Relaxed structures: amorphous Zn66In20Ga14 oxide

A learned potential made each cell by melting and quenching, and DFT then relaxed it at 0 K.

A cell of the glass, with its volume free (Ga7In9O55Zn31), relaxed in r2SCAN+rVV10:
102
Lattice="10.8946 0 0 0 10.8946 0 0 0 10.8946" pbc="T T T"
Ga 2.119 2.825 0.012
Zn 5.149 3.899 0.017
O 5.329 1.962 0.142
Zn 0.007 5.029 0.194
Zn 2.62 9.001 0.164
Zn 7.307 9.629 0.188
O 9.189 10.324 0.237
O 8.967 5.379 0.323
O 8.302 2.522 0.389
Zn 4.087 0.585 0.555
O 3.263 4.212 0.611
Ga 8.739 7.19 0.579
Zn 5.43 6.971 0.806
Zn 2.754 6.16 0.967
Ga 6.875 1.557 1.072
Zn 10.12 2.197 1.126
O 6.164 5.078 1.081
O 7.039 7.902 1.068
O 0.981 6.075 1.434
O 2.623 1.759 1.458
O 6.374 10.746 1.488
O 3.439 9.989 1.672
In 8.03 4.35 1.91
O 9.421 7.805 2.193
In 9.951 9.901 2.179
O 4.129 6.538 2.436
O 10.718 1.01 2.506
Zn 2.998 3.496 2.499
O 9.928 3.806 2.54
O 7.049 2.457 2.706
O 1.032 9.375 2.693
Zn 5.067 9.997 2.755
In 2.033 0.336 2.931
Zn 5.499 5.2 2.918
Zn 0.399 5.298 3.05
O 7.326 5.782 3.436
In 7.66 7.969 3.449
O 4.642 3.601 3.598
O 8.438 9.922 3.627
Ga 5.59 2.005 3.731
O 1.544 3.764 3.695
O 4.233 0.664 3.829
O 5.673 8.547 3.827
In 10.578 2.583 4.132
Ga 4.258 7.395 4.062
Ga 1.084 8.301 4.185
O 0.589 6.594 4.44
Zn 8.036 0.504 4.621
O 1.415 1.332 4.809
O 2.925 8.504 4.766
O 6.433 1.311 5.237
Zn 8.07 5.563 5.239
O 4.364 6.047 5.317
Zn 2.281 3.06 5.381
O 9.634 4.339 5.36
O 0.184 9.361 5.385
O 9.347 1.586 5.537
Zn 5.11 4.255 5.495
O 8.007 7.536 5.687
In 4.617 0.616 6.038
Zn 0.04 5.609 6.048
Zn 0.973 10.893 6.127
O 4.009 2.743 6.199
O 6.841 4.357 6.226
Zn 9.706 8.39 6.232
Zn 8.516 3.254 6.636
O 1.527 4.429 6.568
Zn 2.957 5.757 6.571
Ga 3.363 8.868 6.55
O 5.138 9.413 6.868
O 2.803 10.631 6.859
Zn 9.528 0.671 7.244
O 10.664 7.083 7.307
In 7.034 8.511 7.486
O 8.811 9.702 7.524
O 2.878 7.483 7.622
O 5.219 1.062 8.035
Zn 6.817 5.253 8.011
O 0.279 0.129 8.096
O 8.384 1.922 8.181
O 8.696 4.647 8.235
In 4.492 2.986 8.288
O 3.648 4.923 8.305
O 6.109 6.949 8.41
Zn 1.7 4.206 8.497
Zn 7.033 0.755 8.606
Zn 2.058 0.471 8.713
Zn 1.216 7.362 8.694
Zn 9.711 6.136 8.76
Zn 4.785 10.146 8.817
Zn 4.275 6.676 8.913
O 2.535 2.419 9.112
O 6.159 3.834 9.219
O 0.723 5.58 9.35
O 6.643 9.879 9.268
In 10.101 9.552 9.396
Zn 8.169 3.385 9.579
O 9.078 7.729 9.734
O 3.31 10.52 9.886
O 1.051 8.776 9.969
O 3.81 7.339 10.681
O 0.341 3.104 10.774

A cell of the glass, with its volume free (Ga7In9O55Zn31), relaxed in r2SCAN+rVV10:
102
Lattice="10.6775 0 0 0 10.6775 0 0 0 10.6775" pbc="T T T"
In 6.679 3.946 0.004
O 2.005 3.456 0.086
O 7.931 9.493 0.1
O 4.767 3.109 0.174
Zn 6.844 0.407 0.387
O 0.168 0.719 0.427
Zn 6.995 7.693 0.422
Ga 1.207 4.999 0.673
O 6.146 5.839 0.846
Zn 9.204 2.775 0.966
O 2.925 9.997 0.989
Ga 9.791 7.045 1.092
Zn 9.463 10.134 1.102
O 0.129 8.58 1.27
O 4.779 8.219 1.469
Zn 3.673 3.55 1.704
O 10.436 5.418 1.728
Zn 4.488 6.321 1.718
O 2.794 5.368 1.819
Zn 1.311 1.283 1.89
O 7.689 3.749 1.966
O 6.329 0.839 2.225
O 8.275 7.246 2.244
O 10.464 2.6 2.383
Ga 3.427 9.05 2.496
Zn 7.078 5.566 2.636
O 2.809 2.145 2.692
Zn 4.501 1.177 2.849
O 8.877 10.529 2.854
O 5.252 3.092 3.211
Zn 0.512 8.807 3.222
Ga 6.984 2.366 3.281
O 1.003 0.036 3.442
In 9.807 4.282 3.543
O 2.335 7.945 3.453
Zn 7.153 10.145 3.532
Zn 2.156 6.027 3.631
O 5.273 6.191 3.624
O 4.053 10.194 3.819
In 9.961 1.173 3.998
Ga 8.613 7.421 4.061
O 8.457 2.804 4.363
O 8.157 5.613 4.432
O 0.408 5.69 4.364
Zn 2.332 2.804 4.469
Zn 4.873 4.445 4.454
O 10.053 8.298 4.699
O 7.165 8.508 4.674
O 6.605 0.85 4.831
Zn 2.248 10.442 4.864
O 2.982 4.663 4.992
O 0.475 2.885 5.076
In 5.319 7.565 5.16
Zn 4.809 0.19 5.628
O 3.118 1.394 5.667
O 9.391 0.567 5.935
O 5.623 4.085 6.21
In 0.924 5.014 6.214
In 7.573 4.862 6.449
O 4.51 8.95 6.406
O 1.427 9.726 6.444
Ga 7.565 0.614 6.47
Zn 9.753 2.602 6.451
Zn 0.186 8 6.461
Zn 7.854 8.104 6.648
O 6.467 6.7 6.73
O 9.605 4.545 6.994
Zn 3.798 4.556 6.98
O 1.743 6.894 6.962
O 5.754 0.593 7.278
O 7.799 2.389 7.261
Zn 2.824 8.669 7.279
Zn 5.82 2.527 7.413
Zn 10.524 10.56 7.362
In 2.234 1.867 7.474
O 9.348 7.246 7.513
O 1.967 3.957 7.615
O 7.838 9.743 7.642
O 0.026 1.757 8.04
O 4.134 2.7 8.255
Zn 5.972 9.692 8.371
Zn 5.832 6.337 8.627
O 3.987 5.656 8.651
O 7.227 4.888 8.806
O 10.646 9.365 8.828
Zn 8.827 2.379 8.89
In 9.527 5.544 8.931
Zn 2.267 6.629 8.859
Zn 8.898 8.714 9.159
O 2.329 0.896 9.321
O 2.888 8.517 9.299
O 5.749 8.068 9.49
Zn 3.443 4.037 9.559
Zn 4.135 1.445 9.851
Zn 0.735 2.228 9.88
O 0.784 6.125 9.942
O 9.858 3.675 9.984
O 5.22 10.589 10.07
In 1.369 9.798 10.24
O 8.741 6.97 10.253
O 7.721 2.039 10.445
Ga 4.311 8.99 10.466
